Relaxed point defects in PbTeO3 (C2/c)

Each is one defect in a periodic cell, named by the atoms that it adds and removes. Nearby atoms may have rearranged, and its site needn't be the most stable one. Unless it was free, the lattice is the bulk crystal's, which may come from another functional.

O in place of one Pb atom (O73Pb23Te24, charge -4), relaxed in r2SCAN:
120
Lattice="0 9.3868 0 13.3687 2.3467 -0.052 5.3447 0 -17.4135" pbc="T T T"
O 16.762 3.327 -16.852
Pb 6.852 5.612 -16.673
O 17.918 7.448 -16.565
O 9.015 1.33 -16.416
O 12.425 3.457 -16.447
O 15.168 7.751 -16.24
O 9.532 6.529 -16.047
Te 10.663 2.934 -15.932
Pb 13.693 10.674 -15.921
Pb 13.811 5.849 -15.776
Te 10.421 8.178 -15.846
O 8.605 9.464 -15.767
O 16.859 9.928 -15.649
O 12.18 7.441 -15.265
Te 16.717 8.099 -15.269
O 11.478 1.436 -15.067
O 7.36 3.891 -15.094
Te 16.612 3.42 -14.995
O 14.802 2.949 -14.835
O 16.316 5.263 -14.843
O 6.365 6.348 -14.438
O 10.47 3.831 -14.261
O 10.091 8.26 -13.966
Te 5.804 8.127 -13.924
Te 6.135 3.65 -13.692
Pb 9.023 5.688 -13.732
O 13.995 9.838 -13.725
Pb 8.644 0.863 -13.514
O 6.271 1.807 -13.455
O 13.851 5.967 -13.475
Pb 12.347 3.004 -12.869
Pb 12.211 7.978 -12.925
O 7.313 8.476 -12.666
Te 15.275 10.395 -12.464
O 7.39 4.155 -12.359
Te 15.376 5.865 -12.374
O 10.894 6.013 -12.151
O 11.178 10.547 -12.108
O 15.493 4.024 -12.048
O 15.522 8.723 -11.673
O 14.064 11.064 -11.193
Te 4.665 1.106 -11.03
O 4.851 2.957 -10.855
Te 4.675 5.808 -10.77
O 14.364 6.104 -10.789
O 11.804 3.807 -10.675
O 8.946 10.097 -10.576
O 4.913 7.638 -10.49
Te 11.06 5.515 -10.357
Pb 7.419 8.258 -10.384
Te 10.782 10.324 -10.282
Pb 7.453 3.507 -10.197
O 11.314 8.55 -10.081
O 6.172 0.713 -9.966
O 9.299 5.027 -9.999
Pb 14.523 3.513 -9.761
O 6.176 5.336 -9.729
O 3.471 0.827 -9.573
Pb 14.529 7.99 -9.483
O 3.482 5.456 -9.342
O 15.147 10.849 -8.083
Pb 4.182 8.414 -8.007
Pb 4.22 3.551 -7.881
O 15.189 6.115 -7.898
O 12.466 6.328 -7.529
O 12.421 10.961 -7.454
Pb 11.227 3.482 -7.273
Pb 11.225 8.222 -7.275
Te 7.622 1.443 -7.078
Te 7.677 6.144 -7.075
O 9.456 1.822 -6.995
O 6.934 3.176 -6.97
O 6.977 7.869 -6.993
O 9.499 6.535 -6.813
O 4.406 0.932 -6.642
O 13.816 8.753 -6.65
Te 14.049 10.606 -6.577
O 13.688 4.101 -6.502
O 4.588 5.382 -6.492
Te 13.974 5.952 -6.466
O 3.403 7.733 -5.519
O 3.292 3.045 -5.278
O 7.475 5.706 -5.238
O 7.492 10.397 -5.242
Te 3.32 1.181 -5.12
Te 3.396 5.906 -5.136
O 11.177 3.382 -5.006
O 11.273 7.941 -4.956
Pb 6.231 3.832 -4.544
Pb 6.246 8.46 -4.522
Pb 9.733 6.077 -4.201
Pb 9.683 10.799 -4.128
O 4.714 0.969 -3.885
Te 12.62 3.498 -3.778
O 4.766 5.868 -3.839
O 8.546 8.024 -3.553
Te 12.57 8.186 -3.611
O 8.494 3.355 -3.505
O 12.628 5.348 -3.522
O 12.467 10.039 -3.466
O 2.231 1.74 -2.409
Te 1.931 3.599 -2.42
O 2.214 6.4 -2.448
O 11.56 3.149 -2.278
O 11.409 7.741 -2.205
Te 1.783 8.207 -2.18
O 6.488 4.354 -2.039
O 6.507 8.771 -1.935
O 8.987 10.202 -1.847
Te 8.246 3.833 -1.676
O 9.049 5.517 -1.747
Te 8.335 8.45 -1.719
Pb 4.423 1.207 -1.461
O 3.511 3.963 -1.465
Pb 4.642 5.957 -1.519
O 3.439 8.556 -1.368
O 0.769 3.773 -0.961
Pb 11.807 5.79 -0.886
O 0.683 8.012 -0.677
Pb 11.709 10.684 -0.723

O in place of one Pb atom (O73Pb23Te24, charge +3, atomic moments summing to 0.9 μB), loosely relaxed in r2SCAN:
120
Lattice="0 9.3868 0 13.3687 2.3467 -0.052 5.3447 0 -17.4135" pbc="T T T"
O 17.738 3.193 -16.661
O 17.946 7.764 -16.665
Pb 6.893 5.832 -16.505
Pb 6.879 1.258 -16.338
O 15.199 7.841 -16.275
O 15.007 3.007 -16.19
Pb 13.782 10.396 -16.033
Pb 13.91 6.003 -15.92
Te 10.239 3.086 -15.764
O 9.877 6.259 -15.79
Te 10.389 8.056 -15.766
O 11.951 2.369 -15.552
O 12.259 7.865 -15.643
O 9.245 1.515 -15.549
O 16.734 10.002 -15.464
O 16.312 5.315 -15.406
O 7.112 3.866 -15.285
Te 16.758 8.147 -15.254
Te 16.539 3.459 -15.219
O 7.176 8.648 -15.198
O 6.064 6.33 -14.192
O 6.078 1.672 -14.084
O 10.189 3.667 -13.972
O 10.17 8.367 -13.916
Te 6.054 3.528 -13.768
Te 6.038 8.159 -13.785
O 13.983 10.431 -13.754
O 13.949 6.157 -13.678
Pb 9.072 5.626 -13.302
Pb 8.914 10.223 -13.125
Pb 12.418 3.132 -12.922
Pb 12.414 8.072 -12.844
O 7.471 3.659 -12.539
O 7.426 8.207 -12.49
Te 15.336 5.886 -12.416
Te 15.287 10.505 -12.389
O 15.263 4.029 -12.225
O 11.24 6.058 -12.248
O 11.207 10.634 -12.185
O 15.276 8.7 -11.89
Te 4.728 1.082 -11.07
O 14.058 11.085 -11.101
O 5.009 2.931 -10.977
Te 4.671 5.738 -10.92
O 14.27 6.185 -10.899
O 4.917 7.599 -10.892
O 9.239 5.1 -10.733
O 11.832 3.854 -10.58
O 9.237 9.725 -10.532
Te 11.041 5.548 -10.446
O 11.847 8.564 -10.36
Pb 7.471 3.497 -10.267
Te 11.027 10.243 -10.336
Pb 7.39 8.104 -10.222
O 6.227 0.669 -10.017
O 6.285 5.393 -10.014
Pb 14.473 3.566 -9.757
O 3.479 0.888 -9.667
Pb 14.561 8.068 -9.551
O 3.574 5.509 -9.405
Pb 4.086 8.42 -8.161
O 15.102 10.831 -8.177
Pb 4.244 3.492 -7.86
O 15.238 6.056 -7.922
O 12.45 6.284 -7.414
O 12.414 10.906 -7.362
Pb 11.365 3.493 -7.249
Pb 11.392 8.316 -7.244
Te 7.694 1.338 -6.892
O 4.248 0.944 -6.84
O 6.846 2.995 -6.773
Te 7.383 6.268 -6.824
O 9.144 6.875 -6.748
O 13.794 8.705 -6.667
O 9.464 1.856 -6.646
Te 14.11 10.562 -6.601
O 13.717 4.047 -6.525
Te 14.037 5.904 -6.489
O 4.888 5.332 -6.32
O 6.515 7.899 -6.285
O 3.291 7.692 -5.835
Te 3.375 1.112 -5.2
O 3.553 2.964 -5.189
O 7.503 5.472 -5.132
Te 3.717 6.062 -5.067
O 11.273 3.447 -4.951
O 7.504 10.334 -5.017
O 11.345 8.14 -4.893
Pb 6.307 3.554 -4.486
Pb 9.762 5.99 -4.392
Pb 6.335 8.549 -4.258
Pb 9.824 10.852 -4.085
O 4.824 0.638 -4.05
O 5.011 6.741 -3.809
Te 12.652 3.611 -3.688
Te 12.72 7.933 -3.659
O 8.473 7.905 -3.646
O 8.577 3.367 -3.453
O 13.194 9.866 -3.451
O 12.544 5.448 -3.362
Te 2.2 3.914 -2.365
Te 1.46 8.027 -2.449
O 2.419 1.832 -2.307
O 11.6 3.024 -2.272
O 2.255 6.344 -2.305
O 11.619 7.872 -2.172
O 6.53 8.505 -2.067
O 6.793 4.747 -1.884
O 8.943 10.065 -1.873
O 9.487 5.521 -1.839
Te 8.412 8.299 -1.778
Te 8.476 3.965 -1.653
O 3.677 1.379 -1.578
O 3.872 4.173 -1.639
Pb 5.044 6.129 -1.422
O 3.475 9.638 -1
O 1.099 3.958 -0.877
Pb 11.932 5.941 -0.792
O 0.687 8.163 -0.783
Pb 11.692 10.716 -0.532

O in place of one Pb atom (O73Pb23Te24, charge +1, atomic moments summing to 0.9 μB), loosely relaxed in r2SCAN:
120
Lattice="0 9.3868 0 13.3687 2.3467 -0.052 5.3447 0 -17.4135" pbc="T T T"
O 17.72 3.202 -16.644
Pb 6.884 5.856 -16.553
O 17.937 7.773 -16.629
Pb 6.938 1.26 -16.44
O 15.19 7.822 -16.154
O 14.987 3.012 -16.093
Pb 13.804 10.407 -16.015
Pb 13.922 5.967 -15.863
Te 10.249 3.11 -15.783
O 9.82 6.265 -15.662
Te 10.398 8.039 -15.748
O 9.265 1.533 -15.585
O 11.957 2.391 -15.57
O 12.254 7.798 -15.549
O 16.704 9.989 -15.365
O 7.196 3.926 -15.251
O 16.299 5.29 -15.263
Te 16.563 3.431 -15.168
Te 16.779 8.135 -15.187
O 7.204 8.677 -15.227
O 6.079 6.377 -14.2
O 6.114 1.686 -14.097
O 10.18 3.658 -13.975
O 10.173 8.438 -13.915
Te 6.083 3.536 -13.789
Te 6.051 8.212 -13.824
O 13.939 10.448 -13.727
O 13.907 6.12 -13.613
Pb 9.04 5.62 -13.322
Pb 8.911 0.905 -13.157
Pb 12.412 3.15 -12.903
Pb 12.389 8.068 -12.826
O 7.474 3.66 -12.524
O 7.426 8.271 -12.515
Te 15.345 5.867 -12.406
Te 15.254 10.513 -12.371
O 15.295 4.007 -12.228
O 11.193 6.069 -12.224
O 11.181 10.679 -12.17
O 15.236 8.709 -11.883
Te 4.695 1.09 -11.114
O 4.946 2.945 -11.052
O 14.028 11.111 -11.089
Te 4.643 5.783 -10.937
O 14.328 6.14 -10.853
O 4.914 7.641 -10.936
O 11.863 3.871 -10.589
O 9.246 5.043 -10.636
O 9.195 9.799 -10.528
Te 11.033 5.542 -10.421
O 11.776 8.585 -10.359
Pb 7.411 3.494 -10.252
Te 10.994 10.278 -10.321
Pb 7.365 8.154 -10.249
O 6.225 0.724 -10.081
O 6.269 5.436 -10.064
O 3.478 0.887 -9.696
Pb 14.5 3.557 -9.708
Pb 14.571 8.054 -9.5
O 3.558 5.605 -9.414
O 15.152 10.752 -8.197
Pb 4.127 8.418 -8.085
O 15.233 6.121 -7.91
Pb 4.215 3.465 -7.791
O 12.478 6.288 -7.394
O 12.483 10.95 -7.415
Pb 11.361 3.511 -7.246
Pb 11.4 8.297 -7.237
Te 7.756 1.391 -6.988
O 3.99 1.002 -6.902
O 9.544 1.885 -6.948
Te 7.508 6.253 -6.913
O 6.895 3.049 -6.837
O 9.291 6.824 -6.837
O 13.851 8.733 -6.635
Te 14.149 10.585 -6.612
O 13.803 4.075 -6.473
O 6.66 7.889 -6.491
O 4.807 5.311 -6.364
Te 14.068 5.932 -6.445
O 3.438 7.738 -5.747
O 3.351 3.038 -5.275
O 7.593 5.522 -5.184
Te 3.362 1.172 -5.141
Te 3.645 6.012 -5.08
O 7.688 10.409 -5.127
O 11.252 3.463 -4.963
O 11.414 8.172 -4.908
Pb 6.354 3.593 -4.535
Pb 9.829 6.05 -4.384
O 5.033 1.021 -4.295
Pb 6.35 8.538 -4.294
Pb 9.799 10.763 -4.047
O 4.982 6.42 -3.795
Te 12.629 3.555 -3.682
Te 12.791 8.034 -3.651
O 8.681 7.982 -3.615
O 8.554 3.319 -3.468
O 13.18 9.898 -3.444
O 12.603 5.384 -3.285
O 2.203 1.761 -2.339
O 11.532 2.983 -2.276
Te 2.186 3.785 -2.275
Te 1.561 8.157 -2.34
O 2.349 6.477 -2.224
O 11.659 7.882 -2.174
O 9.422 5.531 -1.899
O 6.64 8.253 -1.901
O 8.866 10.115 -1.868
O 3.422 0.966 -1.836
O 6.758 4.592 -1.811
Te 8.526 8.284 -1.753
Te 8.495 3.922 -1.676
O 3.809 4.034 -1.451
Pb 5.02 6.065 -1.47
O 2.933 9.338 -1.03
O 1.034 3.941 -0.818
Pb 11.939 5.958 -0.841
O 0.584 8.116 -0.756
Pb 11.689 10.712 -0.557

O in place of one Pb atom (O73Pb23Te24, charge -1, atomic moments summing to 0.9 μB), loosely relaxed in r2SCAN:
120
Lattice="0 9.3868 0 13.3687 2.3467 -0.052 5.3447 0 -17.4135" pbc="T T T"
O 17.615 3.471 -16.761
Pb 6.833 5.557 -16.796
O 17.932 7.756 -16.635
O 15.201 7.692 -16.245
Pb 13.905 10.594 -15.954
Pb 13.91 5.85 -15.925
Te 10.497 7.897 -15.875
O 12.21 2.99 -15.76
Te 10.352 3.178 -15.843
O 15.008 3.153 -15.838
O 10.06 6.074 -15.752
O 9.896 1.378 -15.624
O 7.874 7.731 -15.494
O 12.347 7.713 -15.541
O 16.48 9.976 -15.408
Te 16.718 8.119 -15.233
Te 16.722 3.471 -15.13
O 7.322 3.938 -15.138
O 16.388 5.313 -14.972
O 7.17 8.757 -15.046
O 10.162 8.309 -14.052
O 10.164 3.633 -14.008
O 5.878 6.376 -13.934
O 6.261 1.648 -13.677
Te 6.161 3.492 -13.727
O 13.799 10.52 -13.673
O 13.85 5.993 -13.639
Pb 8.911 0.929 -13.495
Pb 8.984 5.705 -13.534
Te 5.772 8.109 -13.325
Pb 12.288 3.278 -12.886
Pb 12.367 8.005 -12.943
O 7.499 3.851 -12.42
Te 15.272 5.801 -12.418
O 7.401 8.238 -12.389
Te 15.19 10.506 -12.396
O 11.125 6.017 -12.288
O 11.116 1.308 -12.245
O 15.237 3.956 -12.121
O 15.2 8.669 -12.044
O 4.833 7.508 -11.502
Te 4.654 5.623 -11.085
O 14.077 10.962 -10.954
Te 4.718 1.153 -10.901
O 14.189 6.175 -10.915
O 5.051 2.975 -10.649
O 11.502 3.836 -10.603
O 11.628 8.538 -10.491
O 9.16 5.51 -10.405
Te 11.031 5.645 -10.44
O 9.164 9.998 -10.411
Te 11.017 10.304 -10.398
Pb 7.581 3.735 -10.189
O 6.24 5.587 -10.098
Pb 7.681 8.221 -10.128
O 6.131 9.896 -9.851
Pb 14.488 3.446 -9.619
O 3.534 5.716 -9.596
Pb 14.513 8.061 -9.617
O 3.44 0.877 -9.537
O 15.197 6.191 -7.996
O 15.203 10.99 -7.997
Pb 4.211 8.367 -7.915
Pb 4.223 3.575 -7.82
O 12.468 6.368 -7.484
O 12.453 11.122 -7.508
Pb 11.255 8.251 -7.257
Pb 11.263 3.652 -7.201
Te 7.665 1.542 -7.072
O 6.845 3.222 -6.97
Te 7.706 6.189 -7.039
O 9.452 2.055 -6.865
O 9.53 6.578 -6.885
O 6.993 7.914 -6.932
O 13.774 8.836 -6.748
O 4.517 0.84 -6.597
O 4.573 5.495 -6.578
Te 14.015 10.679 -6.571
O 13.773 4.178 -6.516
Te 14.042 6.036 -6.506
O 3.488 7.797 -5.515
O 3.435 3.065 -5.441
O 7.488 1.084 -5.248
O 7.541 5.727 -5.216
Te 3.438 5.961 -5.154
Te 3.383 1.215 -5.136
O 11.265 8.123 -4.987
O 11.274 3.409 -4.924
Pb 6.313 8.525 -4.555
Pb 6.316 3.834 -4.54
Pb 9.76 10.848 -4.184
Pb 9.79 6.16 -4.069
O 4.833 5.835 -3.884
O 4.751 1.076 -3.847
Te 12.799 3.598 -3.808
O 12.852 5.454 -3.709
Te 12.519 8.265 -3.576
O 8.568 3.395 -3.462
O 8.506 8.067 -3.492
O 12.336 10.099 -3.247
O 2.242 1.805 -2.475
Te 1.981 3.661 -2.486
O 2.363 6.457 -2.509
O 11.312 7.603 -2.313
O 11.877 3.404 -2.174
Te 1.872 8.243 -2.212
O 6.544 4.343 -1.911
O 6.528 9.045 -1.89
O 9.109 10.273 -1.819
O 9.168 5.49 -1.695
Te 8.33 8.583 -1.674
Te 8.317 3.826 -1.64
Pb 4.692 5.953 -1.595
Pb 4.56 1.232 -1.546
O 3.544 3.999 -1.48
O 3.486 8.647 -1.355
O 0.803 3.885 -1.027
Pb 11.855 5.717 -0.811
O 0.783 7.954 -0.722
Pb 11.897 10.879 -0.742

O in place of one Pb atom (O73Pb23Te24, charge -3, atomic moments summing to 0.6 μB), loosely relaxed in r2SCAN:
120
Lattice="0 9.3868 0 13.3687 2.3467 -0.052 5.3447 0 -17.4135" pbc="T T T"
O 17.577 3.534 -16.758
Pb 6.84 5.754 -16.72
O 17.889 7.66 -16.722
O 15.189 7.777 -16.225
Pb 13.913 10.548 -15.96
Pb 13.774 6.038 -15.866
Te 10.336 3.164 -15.778
O 14.97 3.169 -15.827
Te 10.543 7.918 -15.823
O 9.772 1.392 -15.657
O 12.177 2.849 -15.682
O 10.498 6.045 -15.653
O 8.361 7.485 -15.56
O 16.612 10.034 -15.643
O 12.454 7.957 -15.455
Te 16.773 8.195 -15.303
O 7.543 8.666 -15.173
Te 16.666 3.522 -15.122
O 7.406 4.016 -15.12
O 16.357 5.363 -14.931
O 5.924 6.483 -14.599
O 10.294 8.34 -13.979
O 10.182 3.613 -13.943
Te 6.159 3.642 -13.768
Te 5.89 8.218 -13.839
O 13.983 10.401 -13.671
Pb 9.075 5.818 -13.581
O 13.875 6.078 -13.59
O 6.364 1.818 -13.521
Pb 8.793 10.197 -13.547
Pb 12.326 3.218 -12.867
Pb 12.381 8.121 -12.875
O 7.321 8.179 -12.535
O 7.294 4.267 -12.389
Te 15.363 5.866 -12.449
Te 15.293 10.545 -12.319
O 15.383 4.013 -12.201
O 11.11 6.108 -12.199
O 11.201 10.658 -12.196
O 15.365 8.75 -11.804
Te 4.705 1.167 -10.997
O 14.078 11.102 -11.009
O 14.326 6.114 -10.878
O 4.903 3.017 -10.848
Te 4.666 5.85 -10.82
O 11.64 3.869 -10.606
O 4.791 7.687 -10.522
O 9.12 9.959 -10.464
Te 11.046 5.64 -10.382
Te 10.952 10.322 -10.353
O 9.203 5.368 -10.255
Pb 7.461 8.245 -10.262
O 11.621 8.578 -10.34
Pb 7.505 3.663 -10.249
O 6.207 0.749 -9.954
O 6.18 5.44 -9.775
O 3.487 0.919 -9.555
Pb 14.524 3.583 -9.647
Pb 14.5 7.983 -9.539
O 3.47 5.451 -9.413
O 15.187 6.069 -7.982
Pb 4.199 8.421 -7.987
O 15.187 10.99 -8.029
Pb 4.213 3.606 -7.926
O 12.472 6.325 -7.477
O 12.44 11.013 -7.473
Pb 11.261 8.237 -7.294
Pb 11.216 3.511 -7.236
Te 7.66 1.465 -7.1
Te 7.707 6.189 -7.069
O 7 3.211 -6.987
O 6.968 7.904 -6.978
O 9.496 1.809 -6.929
O 9.517 6.612 -6.853
O 13.861 8.792 -6.736
Te 14.051 10.643 -6.574
O 4.573 0.855 -6.538
O 13.719 4.088 -6.548
O 4.585 5.432 -6.516
Te 14.024 5.942 -6.487
O 3.43 7.744 -5.458
O 3.394 3.052 -5.367
O 7.479 1.032 -5.266
O 7.502 5.745 -5.238
Te 3.392 1.203 -5.11
Te 3.401 5.908 -5.131
O 11.207 3.319 -4.969
O 11.244 8.15 -5.01
Pb 6.268 3.828 -4.629
Pb 6.253 8.493 -4.596
Pb 9.696 10.774 -4.161
Pb 9.763 6.166 -4.099
O 12.797 5.431 -3.95
Te 12.741 3.575 -3.873
O 4.755 1.056 -3.811
O 4.78 5.798 -3.836
Te 12.502 8.242 -3.603
O 8.497 3.353 -3.478
O 8.479 8.084 -3.519
O 12.349 10.07 -3.252
O 2.208 1.75 -2.536
Te 1.921 3.609 -2.496
O 2.245 6.412 -2.493
O 11.28 7.577 -2.357
O 11.831 3.479 -2.231
Te 1.818 8.218 -2.23
O 6.429 4.229 -1.913
O 6.464 8.944 -1.891
O 8.972 5.541 -1.788
O 9.004 10.251 -1.797
Te 8.238 3.831 -1.671
Te 8.276 8.535 -1.684
Pb 4.626 5.87 -1.557
Pb 4.517 1.181 -1.516
O 3.47 3.927 -1.465
O 3.463 8.586 -1.418
O 0.704 3.764 -1.083
Pb 11.825 5.757 -0.752
O 0.748 8.033 -0.7
Pb 11.869 10.961 -0.73

O in place of one Te atom (O73Pb24Te23, charge +2), loosely relaxed in r2SCAN:
120
Lattice="0 9.3868 0 13.3687 2.3467 -0.052 5.3447 0 -17.4135" pbc="T T T"
Pb 6.947 0.992 -16.673
O 17.895 3.117 -16.698
Pb 6.892 5.786 -16.723
O 17.946 7.804 -16.679
O 15.146 2.9 -16.058
O 15.241 7.731 -16.129
Pb 14.011 5.856 -15.911
Te 10.428 3.036 -15.787
Te 10.501 7.919 -15.756
Pb 14.114 10.236 -15.805
O 9.483 1.427 -15.698
O 9.87 6.157 -15.716
O 16.43 5.249 -15.455
O 12.331 7.629 -15.451
O 12.136 2.356 -15.425
O 7.452 4.067 -15.26
O 7.295 8.543 -15.282
Te 16.747 3.412 -15.241
Te 16.844 8.01 -15.159
O 16.592 9.874 -15.162
O 6.347 1.671 -14.342
O 6.004 6.344 -14.195
Te 6.197 3.502 -13.976
O 10.209 3.575 -13.985
Te 6.033 8.188 -13.936
O 10.208 8.298 -13.928
O 13.968 5.979 -13.629
Pb 9.049 5.558 -13.481
O 14.124 10.216 -13.447
Pb 8.903 10.204 -13.311
Pb 12.384 3.001 -12.944
Pb 12.411 7.894 -12.81
O 7.465 3.591 -12.575
O 7.349 8.275 -12.558
Te 15.622 10.575 -12.355
Te 15.262 5.638 -12.295
O 11.207 5.885 -12.229
O 11.175 10.54 -12.124
O 14.891 3.818 -11.971
O 16.13 8.674 -12.035
O 4.762 4.402 -11.578
O 4.712 7.897 -11.219
Te 4.452 6.072 -10.883
O 14.217 6.313 -10.899
O 14.656 10.661 -10.764
O 4.542 1.424 -10.581
O 9.07 9.617 -10.59
O 11.926 3.761 -10.481
O 9.266 4.895 -10.529
Pb 7.184 3.921 -10.379
Te 11.058 5.431 -10.409
Pb 6.98 8.409 -10.361
O 5.837 1.322 -10.272
O 11.716 8.502 -10.267
Te 10.844 10.153 -10.3
O 6.269 6.073 -10.172
Pb 14.322 3.297 -9.605
O 3.743 1.389 -9.515
Pb 14.429 8.12 -9.356
O 3.516 5.829 -9.316
O 15.142 6.236 -7.889
O 15.252 10.882 -7.875
O 12.499 1.785 -7.716
Pb 4.142 3.509 -7.644
Pb 4.19 8.081 -7.607
O 12.401 6.304 -7.476
Pb 11.194 3.642 -7.232
Pb 11.131 8.157 -7.228
Te 7.546 1.534 -7.052
O 9.317 2.101 -6.965
Te 7.631 6.093 -7.009
O 6.66 3.182 -6.891
O 9.463 6.456 -6.896
O 6.916 7.821 -6.918
O 13.659 8.816 -6.784
O 4.403 0.795 -6.564
Te 13.91 10.664 -6.579
O 13.761 4.134 -6.493
O 4.414 5.497 -6.499
Te 13.947 5.987 -6.444
O 3.407 3.046 -5.413
O 3.471 7.734 -5.337
O 7.478 1.035 -5.234
O 7.492 5.668 -5.177
Te 3.349 1.187 -5.065
O 11.264 3.387 -4.965
Te 3.372 5.887 -4.969
O 11.251 8.028 -4.946
Pb 6.344 8.467 -4.486
Pb 6.314 3.76 -4.405
Pb 9.742 10.841 -4.172
Pb 9.749 6.065 -4.104
O 4.76 1.065 -3.822
O 4.812 5.73 -3.772
Te 12.64 3.525 -3.666
Te 12.569 8.207 -3.609
O 8.547 8.035 -3.5
O 8.569 3.385 -3.447
O 12.619 5.368 -3.369
O 12.478 10.053 -3.325
O 2.344 6.456 -2.355
Te 2.034 3.616 -2.281
Te 2.018 8.301 -2.3
O 2.279 1.761 -2.237
O 11.497 3.107 -2.234
O 11.41 7.747 -2.208
O 6.583 8.972 -1.89
O 6.598 4.255 -1.797
O 9.149 10.237 -1.835
O 9.159 5.523 -1.713
Te 8.397 8.533 -1.682
Te 8.413 3.812 -1.606
Pb 4.757 1.2 -1.529
Pb 4.801 5.885 -1.46
O 3.608 3.975 -1.312
O 3.566 8.673 -1.3
Pb 11.829 10.636 -0.881
O 0.882 3.871 -0.815
Pb 11.863 5.91 -0.838
O 0.845 8.398 -0.835

O in place of one Te atom (O73Pb24Te23, charge -2), loosely relaxed in r2SCAN:
120
Lattice="0 9.3868 0 13.3687 2.3467 -0.052 5.3447 0 -17.4135" pbc="T T T"
Pb 6.962 5.758 -16.653
O 17.91 7.99 -16.666
Pb 6.92 0.972 -16.645
O 17.923 3.039 -16.619
O 15.183 3.036 -16.122
O 15.192 7.736 -16.116
Pb 14.074 5.764 -15.978
Pb 13.961 10.538 -15.931
Te 10.378 3.194 -15.81
Te 10.408 7.808 -15.807
O 9.698 1.454 -15.702
O 9.594 6.134 -15.652
O 12.213 2.839 -15.634
O 12.196 7.298 -15.599
O 16.574 5.238 -15.316
O 7.289 8.531 -15.253
Te 16.772 3.384 -15.174
O 7.32 3.928 -15.221
Te 16.773 8.118 -15.172
O 16.464 9.965 -15.162
O 6.145 1.616 -14.19
O 6.114 6.304 -14.097
O 10.207 3.609 -13.966
O 10.265 8.32 -13.986
Te 6.142 3.448 -13.841
Te 6.149 8.148 -13.803
O 14.013 5.854 -13.688
O 13.95 10.731 -13.603
Pb 8.974 5.51 -13.264
Pb 9.042 10.228 -13.323
Pb 12.441 3.283 -12.914
Pb 12.493 7.855 -12.946
O 7.469 3.499 -12.497
O 7.549 8.226 -12.54
Te 15.359 10.526 -12.366
O 11.247 1.33 -12.254
Te 15.327 5.825 -12.333
O 11.249 5.948 -12.246
O 15.331 8.67 -12.184
O 15.281 4.002 -11.945
Te 4.688 5.763 -11.129
O 4.98 7.617 -11.134
Te 4.671 1.084 -10.994
O 14.12 6.359 -11.003
O 4.921 2.94 -10.854
O 14.3 10.848 -10.843
O 9.281 5.017 -10.613
O 11.93 8.521 -10.611
O 9.325 9.698 -10.633
O 11.873 3.821 -10.486
Te 11.071 5.507 -10.407
Te 11.113 10.196 -10.444
O 6.314 0.711 -10.163
Pb 7.348 3.413 -10.171
O 6.279 5.425 -10.195
Pb 7.439 8.143 -10.233
O 3.525 5.663 -9.645
Pb 14.457 8.164 -9.581
O 3.565 0.775 -9.516
Pb 14.584 3.339 -9.48
O 14.845 6.235 -8.064
Pb 4.137 7.962 -8.041
Pb 4.184 3.885 -7.878
O 15.162 10.9 -7.804
O 6.441 7.287 -7.398
O 12.077 6.403 -7.269
O 12.427 10.883 -7.318
Pb 11.198 3.373 -7.156
O 6.388 4.389 -7.154
Pb 10.762 8.494 -7.158
Te 7.674 5.898 -7.118
O 8.381 1.531 -6.788
O 13.505 4.09 -6.769
O 3.73 5.847 -6.704
O 9.806 1.376 -6.583
Te 13.742 5.953 -6.575
O 4.739 9.715 -6.508
O 8.891 7.516 -6.337
Te 14.026 10.743 -6.309
O 13.949 8.886 -6.133
O 3.824 2.876 -5.633
O 7.75 1.352 -5.483
Pb 6.734 8.576 -5.259
Te 3.625 1.059 -5.198
O 7.584 5.646 -5.222
O 11.245 3.367 -4.866
Te 3.046 5.925 -4.949
O 3.075 7.782 -4.859
O 11.217 8.451 -4.918
Pb 6.295 3.704 -4.79
Pb 9.649 6.417 -4.255
O 4.677 5.578 -4.002
Pb 9.741 10.814 -3.98
O 4.931 0.952 -3.843
Te 12.69 8.367 -3.744
Te 12.605 3.604 -3.577
O 8.522 3.365 -3.444
O 8.483 8.263 -3.389
O 12.483 5.447 -3.289
O 12.8 10.194 -3.347
O 2.166 6.489 -2.313
Te 1.985 8.353 -2.313
Te 2.071 3.621 -2.164
O 11.592 8.012 -2.236
O 11.546 3.131 -2.113
O 2.35 1.788 -1.972
O 6.496 4.28 -1.82
O 9.021 5.648 -1.83
Te 8.326 3.917 -1.667
Pb 4.865 5.978 -1.745
Pb 4.898 1.046 -1.56
Te 8.328 8.474 -1.513
O 8.842 10.274 -1.477
O 6.471 8.644 -1.434
O 3.571 8.628 -1.323
O 3.523 4.178 -1.128
Pb 11.815 6.116 -0.965
O 0.808 3.898 -0.79
O 0.879 8.499 -0.761
Pb 11.919 10.612 -0.812
